Relaxed structures: I4/mmm Bi2O2Se(112) on C2/m Ca3V2O8(100)

1 cell of Bi2O2Se(112) on 1 of Ca3V2O8(100), with [1-10] along [010]; the film is strained by +5.0% and −0.2% in the plane and −1.6% along its normal. The learned potential PET-MAD placed the film on the substrate, for up to three pairs of terminations. DFT then relaxed up to 6 Å on each side of the interface, with the rest of the substrate held and the rest of the film rigid, and the same atoms of each slab alone.

The interface (18 Bi, 15 Ca, 58 O, 9 Se and 10 V atoms), relaxed in r2SCAN+rVV10:
110
Lattice="5.4834 0 0 0 7.0354 0 0 0 56" pbc="T T F"
O 2.097 4.153 6.633
O 2.01 1.525 7.381
Ca 0.077 4.885 7.356
V 2.572 3.038 7.805
O 4.307 3.152 8.182
O 4.167 6.466 8.423
O 1.269 6.131 8.847
Ca 0.233 1.307 8.886
O 1.573 3.381 9.202
V 2.831 6.451 9.497
O 2.695 0.863 10.369
Ca 0.07 4.714 10.535
O 3.135 5.219 10.653
O 5.306 2.42 10.961
Ca 2.814 2.927 11.299
O 0.067 6.73 11.471
V 0 1.21 12.172
O 1.403 4.289 12.842
O 4.081 4.289 12.842
Ca 2.742 6.346 12.993
O 1.403 1.368 13.144
O 4.081 1.368 13.144
V 0 4.446 13.814
O 0 5.962 14.558
Ca 2.742 2.64 14.655
O 0 3.215 15.009
O 2.742 0.326 15.237
Ca 0 0.901 15.59
O 2.742 4.614 15.688
V 2.742 6.13 16.432
O 1.339 2.173 17.102
O 4.144 2.173 17.102
Ca 0 4.231 17.253
O 1.339 6.288 17.404
O 4.144 6.288 17.404
V 2.742 2.331 18.074
O 2.742 3.847 18.817
Ca 0 0.525 18.915
O 2.742 1.1 19.269
O 0 5.246 19.497
O 0 2.499 19.948
Ca 2.742 5.821 19.85
V 0 4.015 20.692
O 1.403 0.058 21.361
O 4.081 0.058 21.361
Ca 2.742 2.115 21.513
O 1.403 4.173 21.664
O 4.081 4.173 21.664
V 0.008 0.214 22.329
O 5.44 1.703 23.105
Ca 2.684 5.514 23.096
O 0.184 6.021 23.516
O 2.389 3.161 23.857
O 2.887 0.511 24.152
Ca 0.021 3.693 24.21
V 2.668 1.949 25.031
O 3.793 5.078 25.139
Ca 5.163 0.098 25.531
O 4.178 2.295 25.797
O 1.277 1.919 26.052
O 1.071 5.069 26.056
V 2.746 5.308 26.455
O 3.171 6.889 26.939
Ca 0.041 3.315 27.585
O 3.223 4.229 27.682
Bi 2.833 0.757 29.16
O 1.529 2.56 29.407
Se 0.272 6.089 29.369
O 4.271 2.495 29.489
Bi 2.914 4.206 30.009
Bi 0.157 2.095 31.255
Se 2.973 0.319 31.944
O 1.551 3.801 31.909
O 4.339 3.812 31.912
Bi 0.208 5.539 32.48
Bi 2.939 3.339 33.743
Se 0.202 1.539 34.364
O 1.589 5.067 34.358
O 4.306 5.067 34.359
Bi 2.951 6.82 35.021
Bi 0.208 4.506 36.153
Se 2.944 2.721 36.83
O 1.565 6.249 36.825
O 4.33 6.249 36.825
Bi 0.209 0.967 37.487
Bi 2.95 5.689 38.619
O 1.589 0.396 39.291
O 4.306 0.396 39.291
Se 0.202 3.903 39.296
Bi 2.951 2.149 39.953
Bi 0.208 6.871 41.085
O 1.565 1.578 41.758
O 4.33 1.578 41.757
Se 2.944 5.086 41.763
Bi 0.209 3.331 42.42
Bi 2.95 1.018 43.552
O 1.589 2.76 44.224
O 4.306 2.76 44.224
Se 0.202 6.268 44.229
Bi 2.951 4.514 44.886
Bi 0.209 2.265 46.099
Se 2.947 0.447 46.699
O 1.59 3.95 46.726
O 4.306 3.953 46.726
Bi 0.211 5.82 47.458
Bi 2.951 3.676 48.496
Se 0.203 1.471 49.046
O 1.648 5.34 49.06
O 4.253 5.343 49.057
Bi 2.951 0.053 49.385

The slab of C2/m Ca3V2O8(100) alone (15 Ca, 40 O and 10 V atoms), relaxed in r2SCAN+rVV10:
65
Lattice="5.4834 0 0 0 7.0354 0 0 0 34.56" pbc="T T F"
O 2.097 4.153 6.656
O 2.01 1.525 7.404
Ca 0.077 4.885 7.378
V 2.572 3.038 7.827
O 4.307 3.152 8.204
O 4.167 6.466 8.446
Ca 0.233 1.307 8.909
O 1.269 6.131 8.87
O 1.573 3.381 9.224
V 2.831 6.451 9.519
O 2.695 0.863 10.391
Ca 0.07 4.714 10.558
O 3.135 5.219 10.676
O 5.306 2.42 10.983
Ca 2.814 2.927 11.322
O 0.067 6.73 11.494
V 0 1.21 12.194
O 1.403 4.289 12.864
O 4.081 4.289 12.864
Ca 2.742 6.346 13.015
O 1.403 1.368 13.166
O 4.081 1.368 13.166
V 0 4.446 13.836
O 0 5.962 14.58
Ca 2.742 2.64 14.678
O 0 3.215 15.031
O 2.742 0.326 15.259
Ca 0 0.901 15.613
O 2.742 4.614 15.71
V 2.742 6.13 16.454
O 1.339 2.173 17.124
O 4.144 2.173 17.124
Ca 0 4.231 17.275
O 1.339 6.288 17.426
O 4.144 6.288 17.426
V 2.742 2.331 18.096
O 2.742 3.847 18.84
Ca 0 0.525 18.938
O 2.742 1.1 19.291
O 0 5.246 19.519
Ca 2.742 5.821 19.873
O 0 2.499 19.97
V 0 4.015 20.714
O 1.403 0.058 21.384
O 4.081 0.058 21.384
Ca 2.742 2.115 21.535
O 1.403 4.173 21.686
O 4.081 4.173 21.686
V 0.01 0.229 22.339
O 5.44 1.751 23.033
Ca 2.673 5.56 23.233
O 0.199 6.064 23.559
O 2.347 3.283 23.892
Ca 5.42 3.761 23.985
O 2.786 0.607 24.135
V 2.673 2.044 25.035
O 3.922 5.126 25.303
Ca 5.283 0.143 25.629
O 4.251 2.364 25.657
O 1.348 2.017 26.121
O 1.201 5.345 26.363
V 2.943 5.464 26.712
O 3.499 6.983 27.123
Ca 5.445 3.59 27.191
O 3.437 4.347 27.873

The strained slab of I4/mmm Bi2O2Se(112) alone (18 Bi, 18 O and 9 Se atoms), relaxed in r2SCAN+rVV10:
45
Lattice="5.4834 0 0 0 7.0354 0 0 0 33.6" pbc="T T F"
Bi 2.958 0.702 6.699
O 1.657 2.44 7.037
O 4.258 2.44 7.037
Se 0.213 6.293 7.014
Bi 2.957 4.116 7.59
Bi 0.216 2.01 8.642
O 1.598 3.854 9.349
O 4.314 3.853 9.35
Se 2.954 0.262 9.379
Bi 0.215 5.561 9.923
Bi 2.957 3.356 11.243
Se 0.209 1.515 11.865
O 1.596 5.043 11.86
O 4.314 5.043 11.86
Bi 2.958 6.796 12.522
Bi 0.215 4.482 13.654
Se 2.951 2.697 14.331
O 1.572 6.225 14.326
O 4.338 6.225 14.326
Bi 0.216 0.943 14.988
Bi 2.957 5.664 16.12
O 1.596 0.372 16.792
O 4.314 0.372 16.793
Se 0.209 3.879 16.797
Bi 2.958 2.125 17.454
Bi 0.215 6.846 18.587
O 1.572 1.554 19.259
O 4.338 1.554 19.259
Se 2.951 5.061 19.264
Bi 0.216 3.307 19.921
Bi 2.957 0.993 21.053
O 1.596 2.736 21.725
O 4.314 2.736 21.725
Se 0.209 6.243 21.73
Bi 2.958 4.489 22.387
Bi 0.216 2.24 23.601
Se 2.954 0.423 24.2
O 1.597 3.926 24.227
O 4.313 3.928 24.227
Bi 0.218 5.796 24.96
Bi 2.958 3.651 25.997
Se 0.21 1.447 26.547
O 1.655 5.316 26.561
O 4.26 5.318 26.558
Bi 2.958 0.028 26.886
